Relaxed crystal structures

Ca2PbZrO6 (P21/c), relaxed in r2SCAN:
{"group": "P2_1/n", "cell": {"a": 5.614, "b": 5.835, "c": 8.09, "beta": 89.77}, "sites": [["Ca", "4e", 0.9846, 0.0558, 0.2476], ["Zr", "2b", 0.5, 0, 0], ["Pb", "2c", 0, 0.5, 0], ["O", "4e", 0.116, 0.4507, 0.2549], ["O", "4e", 0.6894, 0.2965, 0.0642], ["O", "4e", 0.698, 0.3078, 0.442]]}

Na2ZrTeO6 (R3), relaxed in r2SCAN:
{"group": "R3", "cell": {"a": 5.423, "c": 15.527}, "sites": [["Na", "3a", 0, 0, 0.358], ["Na", "3a", 0, 0, 0.6353], ["Zr", "3a", 0, 0, 0.1517], ["Te", "3a", 0, 0, 0.8411], ["O", "9b", 0.3404, 0.0656, 0.239], ["O", "9b", 0.7052, 0.9799, 0.7637]]}

Ca2PbZrO6 (R3), relaxed in r2SCAN:
{"group": "R3", "cell": {"a": 5.652, "c": 15.269}, "sites": [["Ca", "3a", 0, 0, 0.363], ["Ca", "3a", 0, 0, 0.6417], ["Zr", "3a", 0, 0, 0.1483], ["Pb", "3a", 0, 0, 0.8541], ["O", "9b", 0.2972, 0.02, 0.2456], ["O", "9b", 0.6824, 0.9628, 0.7557]]}

Ca2PbZrO6 (P-1), relaxed in r2SCAN:
{"group": "P-1", "cell": {"a": 9.79, "b": 5.648, "c": 6.057, "alpha": 62.2, "beta": 105.93, "gamma": 89.69}, "sites": [["Ca", "2i", 0.9292, 0.7139, 0.582], ["Ca", "2i", 0.4311, 0.2059, 0.583], ["Pb", "2i", 0.1768, 0.9724, 0.0553], ["Zr", "2i", 0.6735, 0.4723, 0.0588], ["O", "2i", 0.0251, 0.7503, 0.2378], ["O", "2i", 0.5273, 0.2667, 0.2311], ["O", "2i", 0.8535, 0.1807, 0.2384], ["O", "2i", 0.7291, 0.7058, 0.2362], ["O", "2i", 0.3625, 0.6709, 0.232], ["O", "2i", 0.2351, 0.2237, 0.2322]]}

PbMg2ZrO6 (R3), relaxed in r2SCAN:
{"group": "R3", "cell": {"a": 5.367, "c": 14.315}, "sites": [["Mg", "3a", 0, 0, 0.36], ["Mg", "3a", 0, 0, 0.6543], ["Zr", "3a", 0, 0, 0.1461], ["Pb", "3a", 0, 0, 0.8674], ["O", "9b", 0.285, 0.9853, 0.2559], ["O", "9b", 0.6925, 0.9939, 0.7542]]}

HgZr(BO3)2 (R-3), relaxed in r2SCAN:
{"group": "R-3", "cell": {"a": 4.971, "c": 15.905}, "sites": [["Hg", "3a", 0, 0, 0], ["Zr", "3b", 0, 0, 0.5], ["B", "6c", 0, 0, 0.2448], ["O", "18f", 0.2565, 0.9634, 0.2442]]}

Tl2ZrTeO6 (R3), relaxed in r2SCAN:
{"group": "R3", "cell": {"a": 5.467, "c": 21.338}, "sites": [["Tl", "3a", 0, 0, 0.3736], ["Tl", "3a", 0, 0, 0.6146], ["Zr", "3a", 0, 0, 0.1603], ["Te", "3a", 0, 0, 0.827], ["O", "9b", 0.3565, 0.0624, 0.2114], ["O", "9b", 0.6904, 0.9617, 0.7756]]}

Ca2PbZrO6 (R-3), relaxed in r2SCAN:
{"group": "R-3", "cell": {"a": 5.638, "c": 30.613}, "sites": [["Ca", "6c", 0, 0, 0.0709], ["Ca", "6c", 0, 0, 0.4318], ["Zr", "6c", 0, 0, 0.1758], ["Pb", "6c", 0, 0, 0.3246], ["O", "18f", 0.3125, 0.0362, 0.1288], ["O", "18f", 0.695, 0.9777, 0.3736]]}

PbMg2ZrO6 (R-3), relaxed in r2SCAN:
{"group": "R-3", "cell": {"a": 5.381, "c": 28.449}, "sites": [["Mg", "6c", 0, 0, 0.0742], ["Mg", "6c", 0, 0, 0.4281], ["Zr", "6c", 0, 0, 0.1793], ["Pb", "6c", 0, 0, 0.3201], ["O", "18f", 0.3022, 0.0056, 0.126], ["O", "18f", 0.7089, 0.011, 0.3765]]}
